Relaxed surfaces of PtCo2Rb2Te6 (P-31m)

Miller indices refer to the conventional cell with roughly a = 6.9 Å, c = 8.3 Å. A slab's termination, or an adsorbate's site, needn't be the most stable one. Unless it was free, the lattice is the bulk crystal's, which may come from another functional.

A (0001) slab (4 Co, 2 Pt, 4 Rb and 12 Te atoms), relaxed in r2SCAN:
22
Lattice="6.819 0 0 -3.4095 5.9055 0 0 0 32.8146" pbc="T T F"
Rb 3.41 1.968 8.294
Te 1.126 2.049 10.87
Te -2.198 3.906 10.87
Te 1.072 5.856 10.87
Pt 0 0 12.195
Co 3.41 1.968 12.157
Co 0 3.937 12.215
Te 2.348 0.022 13.509
Te 5.626 2.022 13.509
Te 2.255 3.861 13.509
Rb 3.41 1.968 16.435
Rb 0 3.937 16.38
Te 1.155 2.044 19.306
Te -2.216 3.883 19.306
Te 1.062 5.883 19.306
Pt 0 0 20.619
Co 3.41 1.968 20.6
Co 0 3.937 20.658
Te 2.337 0.049 21.945
Te 5.608 1.999 21.945
Te 2.284 3.857 21.945
Rb 0 3.937 24.52

A (0001) slab (4 Co, 2 Pt, 4 Rb and 12 Te atoms), relaxed in r2SCAN with the first 8 atoms held:
22
Lattice="6.819 0 0 -3.4095 5.9055 0 0 0 29.9071" pbc="T T F"
Rb 3.41 1.968 13.5
Rb 0 3.937 13.5
Te 4.475 0 16.407
Te 1.172 2.03 16.407
Te -2.238 3.876 16.407
Pt 0 0 17.728
Co 3.41 1.968 17.728
Co 0 3.937 17.728
Te 4.457 0 7.97
Te 1.181 2.046 7.97
Te -2.228 3.859 7.97
Pt 0 0 9.308
Co 3.41 1.968 9.313
Co 0 3.937 9.313
Te 2.35 0 10.629
Te -1.175 2.035 10.629
Te 2.234 3.87 10.629
Te 2.342 0 19.048
Te -1.171 2.028 19.048
Te 2.239 3.877 19.048
Rb 3.41 1.968 21.804
Rb 0 3.937 21.804
